Relaxed structures from a DFT study of randomly placed interstitial O atoms in CoSi2 (Fm-3m); 5.8 per 100 lattice sites

They can include metastable forms, forms that only their symmetry keeps from distorting, and reference structures, such as a clean host or a free molecule. Many lattices were held, and may come from another functional. Learned potentials proposed many of the starting structures, and made any amorphous part.

A periodic cell (69 Co, 12 O and 138 Si atoms), relaxed in PBEsol with the lattice free:
219
Lattice="5.3603 -8.1492 8.0853 -10.7384 -8.1479 -2.6817 8.0479 -8.1275 -10.7636" pbc="T T T"
Si -1.332 -14.9 -12.089
Co -0.035 -16.272 -10.813
Co 2.689 -13.571 -10.787
Co 5.389 -10.87 -10.791
Co -2.71 -13.617 -10.736
Si 4.175 -12.363 -9.758
Si 1.285 -12.186 -9.469
Si -1.34 -17.693 -9.371
Si -4.026 -14.951 -9.392
Si 4.053 -14.963 -9.409
Si -1.366 -14.902 -9.414
Si -1.393 -12.279 -9.392
Si 3.94 -9.454 -9.388
Si 1.417 -17.961 -9.325
O 1.248 -16.289 -9.329
Si 1.424 -14.618 -9.331
Si 6.395 -9.588 -9.322
O 8.066 -9.486 -9.345
Co -2.658 -16.275 -8.077
Co -5.371 -13.613 -8.074
Co 0.005 -13.567 -8.055
O 3.947 -12.137 -8.111
Co -2.73 -10.935 -8.061
Co 2.539 -10.746 -8.061
Co 0.037 -19.006 -8.01
Co 2.722 -16.252 -7.953
Co 5.401 -13.608 -8.046
Co 8.034 -10.944 -7.966
Co 5.376 -8.161 -8.026
Si -1.327 -17.586 -6.765
Si 1.347 -20.364 -6.676
Si 3.98 -17.633 -6.654
Si -4.009 -14.932 -6.739
Si -1.342 -14.918 -6.728
Si 1.338 -14.867 -6.65
Si 6.659 -14.927 -6.675
Si -6.692 -12.305 -6.748
Si -4.042 -12.262 -6.716
Si -1.358 -12.238 -6.716
Si 1.292 -12.197 -6.667
Si 6.715 -12.217 -6.674
Si 9.431 -12.191 -6.68
Si -4.014 -9.551 -6.737
Si -1.42 -9.612 -6.709
Si 1.275 -9.494 -6.651
Si 3.977 -9.45 -6.675
Si 6.699 -9.496 -6.662
Si 4.009 -6.799 -6.713
Si 3.969 -20.359 -6.639
Si 1.342 -17.657 -6.641
Si 4.021 -14.933 -6.644
Si 4.021 -12.199 -6.427
Co -0.004 -16.253 -5.372
Co -2.703 -13.586 -5.387
Co 8.074 -13.551 -5.392
Co -5.371 -10.895 -5.39
Co 5.345 -10.817 -5.373
Co -2.75 -8.149 -5.415
Co 2.625 -8.118 -5.371
Co 2.632 -18.999 -5.317
Co 5.334 -16.284 -5.314
Co 2.677 -13.534 -5.338
Co -0.046 -10.888 -5.348
Si 1.53 -6.479 -4.429
Si -1.521 -6.425 -4.274
Si 6.325 -17.898 -4.213
O -1.274 -18.987 -4.103
Si -1.382 -17.311 -4.057
Si 6.679 -14.827 -4.107
Si 6.731 -12.151 -4.075
Si -9.363 -9.527 -4.053
Si 6.707 -9.467 -4.052
O -1.117 -8.061 -4.114
Si 4.059 -6.801 -4.056
Si 1.347 -3.98 -4.114
Si 1.383 -20.405 -3.977
Si 3.953 -20.419 -4.018
Si 6.633 -20.436 -4.016
Si 1.318 -17.598 -4.003
Si 3.887 -17.62 -3.996
Si 9.65 -17.632 -4.02
Si -4.034 -14.923 -4.037
Si 1.337 -14.903 -4.026
Si 4.014 -14.919 -4.007
Si 12.1 -14.926 -4.014
Si -1.35 -14.831 -4.041
Si 9.487 -14.846 -3.967
Si -1.377 -12.285 -4.02
Si -6.697 -12.247 -4.029
Si -4.036 -12.234 -4.045
Si 1.331 -12.201 -4.011
Si 4.025 -12.151 -3.967
Si 9.405 -12.227 -4.047
Si -1.368 -9.766 -4.009
Si -6.696 -9.558 -3.996
Si 1.365 -9.576 -4.035
Si -4.058 -9.548 -4.045
Si 4.006 -9.463 -4.031
Si -4.078 -6.767 -4.039
O 7.953 -17.723 -3.789
Co 5.458 -13.475 -2.773
Co 8.011 -10.8 -2.781
O 1.077 -6.674 -2.821
Co 5.238 -19.057 -2.694
Co -2.694 -16.264 -2.679
Co 2.639 -16.267 -2.671
Co 8.208 -16.105 -2.727
Co -5.336 -13.57 -2.687
Co -0.002 -13.561 -2.69
Co 10.776 -13.552 -2.656
Co -8.018 -10.877 -2.672
Co -2.731 -10.885 -2.684
Co 2.691 -10.848 -2.663
Co -5.342 -8.156 -2.714
Co 5.375 -8.106 -2.721
Co -2.659 -5.429 -2.724
Co 2.715 -5.361 -2.738
Co 0.055 -19.03 -2.617
Co -0.047 -8.362 -2.52
O 6.475 -16.279 -1.571
Si 6.947 -14.625 -1.575
Si -9.063 -9.397 -1.47
Si -4.009 -4.11 -1.473
Si -1.354 -14.915 -1.395
Si 1.273 -14.918 -1.356
Si -1.351 -12.24 -1.354
Si 6.718 -12.071 -1.356
Si -6.59 -9.542 -1.356
Si 4.043 -9.383 -1.366
Si 6.683 -9.422 -1.362
Si -6.707 -6.798 -1.382
Si -4.032 -6.803 -1.374
Si 4.049 -6.729 -1.368
Si -1.307 -4.083 -1.379
Si 1.311 -20.404 -1.318
Si 3.882 -17.79 -1.335
Si 1.321 -17.688 -1.324
Si -1.331 -17.629 -1.344
Si 9.477 -14.989 -1.293
Si -4.021 -14.922 -1.331
Si 12.067 -14.931 -1.326
Si 9.458 -12.512 -1.27
Si -6.658 -12.212 -1.338
Si -4.024 -12.24 -1.326
Si 1.307 -12.199 -1.346
Si 4.052 -11.915 -1.331
Si -1.398 -9.597 -1.323
Si 1.379 -9.566 -1.292
Si -4.03 -9.52 -1.348
Si -1.422 -6.766 -1.296
Si 1.368 -4.027 -1.339
Si 6.388 -17.916 -1.155
O 4.204 -13.611 -1.232
Si 1.13 -7.006 -1.166
Si 3.758 -15.243 -1.145
Co 0.077 -16.289 -0.051
Co -2.683 -13.582 0.03
Co 8.029 -13.568 0.013
Co -5.338 -10.874 0.033
Co 0.057 -10.877 -0.025
Co 5.366 -10.778 -0.002
Co -2.73 -8.174 -0.003
Co 2.708 -8.086 -0.026
Co 0.034 -5.423 -0.007
Co 5.185 -16.375 0.107
Co 2.62 -13.54 0.052
Si -1.118 -14.686 1.119
Si 1.651 -6.483 1.061
Si 6.619 -14.933 1.237
Si -1.204 -9.169 1.205
Si 6.701 -12.15 1.302
Si 3.982 -12.089 1.348
Si 1.386 -9.474 1.309
Si 6.715 -9.463 1.35
Si 4.139 -6.781 1.329
Si -1.369 -6.711 1.338
Si -1.291 -4.116 1.344
Si -1.416 -17.979 1.424
Si -4.043 -14.928 1.398
Si 1.378 -14.91 1.361
Si 3.978 -14.9 1.352
Si -6.68 -12.315 1.41
Si -4.085 -12.256 1.381
Si 1.366 -12.22 1.377
Si 9.398 -12.247 1.393
Si -4.016 -9.513 1.414
Si 4.031 -9.443 1.361
Si 1.4 -4.024 1.361
O -1.285 -16.304 1.48
O -1.259 -10.825 1.489
Si -1.595 -12.453 1.603
Co 5.324 -13.471 2.597
Co -0.026 -13.573 2.703
Co 2.654 -10.793 2.707
Co 8.06 -10.831 2.65
Co 5.386 -8.131 2.71
O 1.346 -6.88 2.655
Co 2.805 -5.375 2.71
Co -2.751 -16.334 2.791
Co -5.359 -13.593 2.76
Co -2.798 -10.894 2.839
Co -0.101 -8.196 2.763
Si 1.331 -12.207 4.017
Si 4.02 -12.09 4.033
Si 4.035 -9.483 4.033
Si 6.679 -9.505 4.032
Si -4.025 -14.96 4.061
Si -1.372 -14.93 4.1
Si -1.381 -12.285 4.124
Si -1.411 -9.48 4.055
Si 1.31 -9.542 4.073
Si 4.088 -6.792 4.083
Si 1.323 -6.823 4.333
Co -5.362 -16.259 5.36
Co -2.727 -13.606 5.416
Co -0.045 -10.939 5.354
Co 5.386 -10.867 5.376
Co 2.7 -8.152 5.384
Si 4.107 -9.504 6.701

A periodic cell (69 Co, 12 O and 138 Si atoms), relaxed in PBEsol with the lattice free:
219
Lattice="8.1475 8.0994 -5.4234 -10.821 8.0783 -2.6797 -0.0323 8.0455 13.4293" pbc="T T T"
Si -1.346 14.762 -6.758
Si -4.022 14.843 -6.725
Co 0.106 10.818 -5.465
Co -2.71 13.5 -5.373
Si 7.11 9.614 -4.207
Si 1.282 9.382 -4.054
O -1.333 10.74 -4.092
Si 1.387 12.154 -4.069
Si 3.975 12.162 -4.101
Si 1.378 14.783 -4.057
Si 4.057 6.723 -4.021
Si -4.115 9.387 -4.015
Si 3.772 9.369 -3.986
Si -6.754 12.128 -4.036
Si -4.093 12.155 -4.019
Si -1.42 12.415 -4.001
Si -4.087 14.809 -4.032
Si -1.315 14.883 -4.048
Si -1.511 9.082 -3.854
O 5.449 9.524 -3.948
Si -1.399 17.537 -3.8
Co 2.739 5.408 -2.678
Co -5.412 8.05 -2.681
Co -0.003 8.051 -2.686
Co -8.09 10.78 -2.701
Co 2.669 10.762 -2.711
Co -0.004 13.443 -2.719
Co -5.431 13.46 -2.685
Co -2.693 16.133 -2.71
Co 5.393 8.045 -2.613
Co -2.776 10.743 -2.645
Si -9.192 9.193 -1.687
O 5.42 12.043 -1.492
Si 1.378 6.744 -1.361
Si -6.69 9.406 -1.381
Si -6.758 12.102 -1.356
Si -4.116 12.069 -1.372
Si -1.382 12.101 -1.35
Si 1.241 12.081 -1.371
Si -1.401 14.729 -1.374
Si 1.336 14.702 -1.38
Si -4.077 14.797 -1.393
Si -4.092 17.506 -1.385
Si -4.052 4.052 -1.328
Si -1.34 4.073 -1.321
Si 1.386 4.08 -1.341
Si -6.757 6.697 -1.267
Si -4.054 6.719 -1.326
Si -1.346 6.729 -1.328
Si 4.055 6.735 -1.331
Si -4.056 9.392 -1.334
Si -1.372 9.379 -1.295
Si 1.329 9.399 -1.347
Si 3.97 9.378 -1.308
Si 6.803 9.412 -1.318
Si 3.749 12.041 -1.316
Si -1.479 17.473 -1.336
Co -2.763 13.383 -0.071
Co -5.423 16.187 -0.084
Co -2.743 18.927 -0.055
Co -0.008 0.019 0.003
Co -2.701 2.787 -0.01
Co -5.436 5.388 -0.002
Co 0.039 5.434 -0.029
Co -8.052 8.001 -0.002
Co -2.719 8.057 0.005
Co 2.681 8.071 0.012
O -9.368 9.571 -0.047
Co -5.42 10.716 -0.019
Co -0.023 10.749 -0.031
Co 5.39 10.719 0.017
Co -8.096 13.444 0.01
Co 2.713 13.453 -0.049
Co -0.074 16.059 -0.005
Si -1.033 17.761 1.014
Si -4.165 14.692 1.192
Si 4.094 14.794 1.244
Si -6.773 14.866 1.202
Si -1.239 4.116 1.291
Si 1.378 4.09 1.293
Si -4.062 6.71 1.325
Si -1.342 6.746 1.324
Si 1.374 6.718 1.345
Si 4.038 6.717 1.301
Si -6.719 9.36 1.313
Si -4.062 9.379 1.335
Si -1.334 9.39 1.319
Si 1.334 9.423 1.318
Si 4.024 9.441 1.309
Si -6.775 12.016 1.258
Si -4.051 12.049 1.287
Si -1.349 12.092 1.301
Si 1.338 12.085 1.3
Si 4.027 12.114 1.345
Si 6.773 12.143 1.306
Si -1.432 14.667 1.262
Si 1.365 14.658 1.306
Si -4.33 17.533 1.32
Si -1.324 20.326 1.251
Si -9.367 12.173 1.408
Si 1.242 17.076 1.501
O -2.592 17.706 1.622
Co 0.266 18.948 2.43
Co -5.409 13.398 2.539
Co -3.074 16.038 2.519
Co -2.689 5.407 2.577
Co -2.683 10.733 2.629
Co 2.671 10.788 2.64
Co 5.398 13.483 2.608
Co 2.78 16.087 2.619
Co -0.016 2.793 2.721
Co -5.422 7.984 2.67
Co 0.027 8.065 2.657
Co -8.121 10.692 2.733
Co -0.004 13.434 2.652
Co -2.716 21.528 2.655
O -1.46 16.25 3.454
O -1.08 18.854 3.62
O -7.07 13.522 3.732
Si -6.56 15.146 3.707
Si -7.126 9.066 3.839
Si -3.899 12.206 3.919
Si -1.059 4.129 4.014
Si -4.055 6.672 4.009
Si -1.313 6.747 3.983
Si 1.364 6.741 4.013
Si -3.803 9.403 4.014
Si -1.272 9.401 4.002
Si 1.343 9.45 3.975
Si 3.982 9.472 3.956
Si -6.717 11.869 3.973
Si -9.553 12.087 4.033
Si -1.321 12.057 3.988
Si 1.352 12.108 4.013
Si 4.032 12.149 3.961
Si 6.699 12.183 3.98
Si -4.05 14.741 3.991
Si 1.417 14.798 4.028
Si 4.076 14.775 4.018
Si 6.732 14.785 3.967
Si 1.437 17.452 4.046
Si -6.792 17.636 3.98
Si -4.127 20.2 4.05
Si -1.101 14.678 4.115
Si -4.191 17.565 4.051
Si -1.628 20.367 4.215
O -5.516 9.334 4.317
Si -1.393 17.511 4.551
Co -2.689 8.019 5.321
Co 2.704 8.13 5.303
Co 5.375 10.845 5.316
Co -5.087 10.99 5.296
Co 2.708 13.447 5.341
Co -2.579 13.533 5.311
Co -5.437 16.128 5.325
Co 5.415 16.153 5.344
Co 2.743 18.848 5.341
Co -0.034 21.513 5.307
Co 0.007 5.41 5.39
Co 0.004 10.758 5.361
Co -8.19 13.463 5.358
Co 0.156 16.194 5.523
Co -2.907 18.79 5.557
Si -6.989 15.027 6.349
O -6.503 10.579 6.544
Si -1.378 9.409 6.643
Si -6.592 12.359 6.563
Si -4.004 14.789 6.64
Si -1.366 6.715 6.713
Si 1.303 6.815 6.676
Si -3.941 9.362 6.737
Si 1.37 9.427 6.654
Si -1.329 12.104 6.701
Si 1.352 12.114 6.672
Si -3.898 12.22 6.719
Si 4.043 12.171 6.704
Si -9.566 14.778 6.682
Si -1.293 14.808 6.749
Si 4.055 14.809 6.679
Si 6.745 14.8 6.682
Si 4.06 17.499 6.683
Si -6.689 17.574 6.673
Si -1.391 20.189 6.708
Si 1.353 20.185 6.651
Si 1.395 14.723 6.757
Si -4.125 17.391 6.801
Si 1.453 17.566 6.753
Si -4.153 20.254 6.766
Si -1.366 17.428 6.886
Co -0.045 8.045 7.995
Co 2.706 10.809 8.032
Co 5.391 13.497 8.049
O -6.708 14.79 8.002
Co 2.709 16.121 8.035
Co -8.189 16.199 8.033
Co -2.703 10.764 8.061
Co -5.276 13.397 8.07
Co 0.006 13.404 8.062
Co -2.736 16.073 8.093
Co -5.423 18.827 8.071
Si 1.647 9.405 9.294
Si -1.691 9.34 9.352
Si -4.16 9.397 9.402
O -0.022 9.519 9.36
Si -6.683 12.123 9.445
Si -4.043 12.083 9.424
Si -1.398 12.121 9.41
Si 1.388 12.144 9.416
Si 4.052 12.14 9.394
Si -1.358 14.651 9.417
Si -9.527 14.837 9.394
Si 1.351 14.769 9.399
Si -6.781 17.502 9.409
Si -4.035 14.756 9.473
Si -6.786 14.743 9.687
Co -0.02 10.863 10.814
Co -2.727 13.424 10.792
Si 1.328 9.455 12.004
Si -1.393 9.436 12.071

A periodic cell (69 Co, 12 O and 138 Si atoms), relaxed in PBEsol with the lattice free:
219
Lattice="10.8045 -2.6936 8.0998 2.7281 13.5137 -0.0206 -5.3731 2.6657 13.4517" pbc="T T T"
Co 2.716 13.255 0.009
O 0.02 1.271 1.253
Si 1.342 6.773 1.337
Si 1.363 9.445 1.336
Si 4.071 12.051 1.345
Si 1.343 4.101 1.362
Si 1.684 1.462 1.523
Co -0.015 2.684 2.719
Co 2.606 5.419 2.673
Co 2.723 10.787 2.683
Co 2.657 -0.092 2.789
Si 1.318 3.948 3.983
Si 1.306 6.869 3.999
Si 1.372 9.467 3.991
Si 4.103 9.563 4.023
Si 1.395 12.167 4
Si 4.058 1.244 4.083
Si -1.372 1.321 4.075
Si 1.374 1.311 4.091
Si 4.092 3.728 4.087
Si 6.76 6.74 4.067
Si 4.125 7.051 4.076
Si 6.72 9.415 4.071
Si 4.052 12.129 4.061
Si 6.801 12.109 4.129
O 3.881 5.392 4.211
Co -0.034 5.361 5.249
Co 2.772 8.164 5.345
Co 0.055 10.836 5.329
Co 5.409 -0.005 5.433
Co 2.724 2.658 5.415
Co 8.097 2.717 5.415
Co 8.042 8.022 5.437
Co 5.45 10.813 5.408
Co 2.73 13.494 5.358
Co 5.45 5.403 5.489
O 9.544 9.552 5.465
Si 1.253 3.738 6.604
Si -1.346 6.731 6.618
Si 1.376 1.229 6.733
Si -1.331 1.337 6.718
Si -1.366 4.009 6.665
O 1.412 5.407 6.65
Si 4.127 9.476 6.741
Si 1.52 9.621 6.663
Si 1.4 12.182 6.703
Si 4.117 12.174 6.707
Si 6.783 12.15 6.747
Si 6.675 -1.318 6.825
Si 4.084 1.333 6.768
Si 6.756 1.363 6.757
Si 9.425 1.418 6.761
Si 4.111 3.961 6.807
Si 6.756 4.041 6.772
Si 9.439 4.048 6.778
Si 6.758 6.719 6.793
Si 9.428 6.683 6.796
Si 4.149 6.844 6.788
Si 1.569 7.073 6.768
Si 6.735 9.459 6.779
Si 9.3 9.28 7.1
Co 0.122 8.233 7.905
Co 0.007 2.691 8.04
Co 2.808 10.869 8.042
Co 2.744 -0.007 8.086
Co 8.095 0.027 8.116
Co 5.432 2.668 8.115
Co 10.784 2.711 8.136
Co 2.799 5.436 8.122
Co 8.081 5.374 8.123
Co 5.45 8.13 8.116
Co 10.774 8.06 8.117
Co 8.12 10.808 8.105
Co 0.058 13.51 8.064
Si -1.089 9.7 9.038
Si 1.379 1.354 9.328
Si -1.296 1.31 9.414
Si 4.092 1.328 9.425
Si -1.292 4.001 9.389
Si 1.406 4.016 9.405
Si 6.76 4.031 9.446
Si 4.097 4.054 9.413
Si 9.436 6.73 9.433
Si 4.171 6.762 9.43
Si 6.785 6.76 9.445
O -0.079 7.007 9.432
Si 12.127 9.365 9.449
Si 1.529 9.523 9.35
Si 4.112 9.486 9.415
Si 6.786 9.46 9.445
Si -1.307 12.116 9.388
Si 1.437 12.165 9.379
Si 4.138 12.154 9.395
Si 6.77 12.164 9.432
Si 9.389 12.161 9.434
Si 9.148 -1.257 9.543
Si 6.754 1.361 9.457
Si 9.429 1.393 9.46
Si 9.441 4.059 9.453
Si 1.627 6.783 9.451
Si 9.466 9.456 9.547
Si -1.676 6.485 9.617
Co 2.749 2.697 10.729
Co 2.75 8.123 10.747
O -1.208 9.222 10.65
Co 0.133 10.83 10.725
Co 2.775 13.493 10.699
Co 5.423 -0.005 10.782
Co -2.606 2.695 10.825
Co 8.103 2.698 10.788
Co 0.055 5.394 10.765
Co 5.424 5.396 10.754
Co 10.802 5.432 10.751
Co -2.786 8.009 10.795
Co 8.106 8.11 10.792
Co 5.456 10.795 10.766
Co 10.831 10.805 10.772
Si 1.414 1.323 11.824
Si -1.207 4.064 12.032
Si 1.455 4.103 12.021
Si -3.699 4.247 11.984
Si 9.489 6.777 12.023
Si 1.437 12.141 12.048
Si 4.077 12.114 12.008
Si 6.845 12.14 12.039
Si 1.403 14.817 12.024
Si 6.763 1.346 12.106
Si 9.438 1.335 12.101
Si 4.096 1.378 12.068
Si 6.761 4.043 12.088
Si 9.459 4.043 12.083
Si 4.091 4.055 12.082
Si 1.425 6.765 12.125
Si 4.09 6.765 12.089
Si 6.728 6.755 12.068
Si 1.418 9.435 12.12
Si 9.488 9.446 12.117
Si 4.1 9.453 12.081
Si 6.772 9.453 12.114
Si -1.284 12.125 12.11
Si 9.488 12.146 12.108
Si -1.251 14.729 12.13
Si -1.333 6.719 12.193
Si -1.286 9.444 12.339
Co 0.117 2.835 13.259
Co 5.545 13.525 13.305
Co 5.414 2.713 13.432
Co 2.757 5.414 13.411
Co 8.101 5.367 13.352
Co 5.415 8.12 13.434
Co -2.66 10.774 13.428
Co 2.74 10.774 13.41
Co 8.148 10.764 13.436
Co 0.118 13.437 13.441
Co 8.1 -0.011 13.462
O 1.125 1.168 13.53
Co -2.627 5.381 13.517
Co 0.047 8.096 13.455
Si 9.806 6.574 14.492
Si -1.038 4.296 14.613
Si 7.113 12.264 14.628
Si 6.761 1.379 14.739
O 5.452 12.054 14.748
Si 4.106 1.393 14.778
Si 6.746 4.049 14.754
Si 1.477 4.117 14.788
Si 4.081 4.06 14.774
Si 1.385 6.726 14.797
Si -1.309 6.819 14.825
Si 3.98 6.757 14.784
Si 6.475 6.798 14.811
O 8.161 6.825 14.783
Si 1.396 9.399 14.79
Si 4.033 9.369 14.801
Si 6.776 9.457 14.806
Si 9.524 9.473 14.814
Si 1.304 11.997 14.755
Si 3.782 12.001 14.804
Si -1.324 12.105 14.78
Si 9.59 12.104 14.762
O -1.152 2.611 14.876
Si -1.344 9.449 14.857
Si 1.233 14.477 15.012
Si 1.487 1.222 15.169
Co 5.376 0.011 16.08
Co 2.703 2.723 16.132
Co 8.135 2.712 16.105
Co 5.385 5.418 16.116
Co 0.052 10.748 16.139
Co 0.061 5.386 16.165
Co 2.694 8.066 16.163
Co 8.083 8.176 16.238
Co 5.383 10.676 16.223
Co 2.78 13.421 16.192
Si 3.93 11.913 17.289
Si 4.032 1.403 17.448
Si 6.696 1.687 17.365
Si 1.373 4.032 17.527
Si 4.025 4.08 17.486
Si 6.671 4.201 17.472
Si 1.41 6.714 17.537
Si 4.059 6.727 17.519
Si 6.71 6.768 17.532
Si 4.054 9.336 17.516
Si 6.823 12.074 17.464
O 6.697 0.019 17.577
Si 1.392 1.377 17.616
Si 6.746 9.429 17.556
Si 9.541 11.857 17.568
Co 5.428 2.781 18.793
Co 5.565 13.573 18.813
Co 5.396 8.074 18.893
Co 8.15 10.748 18.854
Si 3.807 1.456 20.125
Si 6.73 6.738 20.248
Si 6.772 9.415 20.21
Si 6.788 12.039 20.232
O 5.469 1.189 20.275
Si 6.754 4.08 20.257
